Relaxed crystal structures

Ir2FeAl (P4/mmm), relaxed in r2SCAN:
{"group": "P4/mmm", "cell": {"a": 4.261, "c": 2.958}, "sites": [["Fe", "1a", 0, 0, 0], ["Al", "1c", 0.5, 0.5, 0], ["Ir", "2e", 0, 0.5, 0.5]]}

LiFeIr2 (P4/mmm), relaxed in r2SCAN:
{"group": "P4/mmm", "cell": {"a": 4.153, "c": 2.914}, "sites": [["Fe", "1a", 0, 0, 0], ["Li", "1c", 0.5, 0.5, 0], ["Ir", "2e", 0, 0.5, 0.5]]}

LiIr (Pm-3m), relaxed in r2SCAN:
{"group": "Pm-3m", "cell": {"a": 2.87}, "sites": [["Li", "1a", 0, 0, 0], ["Ir", "1b", 0.5, 0.5, 0.5]]}

FeIr4 (I4/mmm), relaxed in r2SCAN:
{"group": "I4/mmm", "cell": {"a": 2.722, "c": 18.627}, "sites": [["Fe", "2a", 0, 0, 0], ["Ir", "4e", 0, 0, 0.4046], ["Ir", "4e", 0, 0, 0.1988]]}

FeIr8 (I4/mmm), relaxed in r2SCAN:
{"group": "I4/mmm", "cell": {"a": 2.719, "c": 34.044}, "sites": [["Fe", "2a", 0, 0, 0], ["Ir", "4e", 0, 0, 0.4476], ["Ir", "4e", 0, 0, 0.1089], ["Ir", "4e", 0, 0, 0.3348], ["Ir", "4e", 0, 0, 0.2217]]}

FeIr4Zn3 (Im-3m), relaxed in r2SCAN:
{"group": "Im-3m", "cell": {"a": 5.994}, "sites": [["Fe", "2a", 0, 0, 0], ["Zn", "6b", 0, 0.5, 0.5], ["Ir", "8c", 0.25, 0.25, 0.25]]}

FeIr7 (P4/mmm), relaxed in r2SCAN:
{"group": "P4/mmm", "cell": {"a": 2.72, "c": 15.088}, "sites": [["Fe", "1a", 0, 0, 0], ["Ir", "2h", 0.5, 0.5, 0.1182], ["Ir", "2g", 0, 0, 0.2456], ["Ir", "2h", 0.5, 0.5, 0.3724], ["Ir", "1b", 0, 0, 0.5]]}

FeIr5 (P4/mmm), relaxed in r2SCAN:
{"group": "P4/mmm", "cell": {"a": 2.72, "c": 11.244}, "sites": [["Fe", "1a", 0, 0, 0], ["Ir", "2h", 0.5, 0.5, 0.1581], ["Ir", "2g", 0, 0, 0.3295], ["Ir", "1d", 0.5, 0.5, 0.5]]}
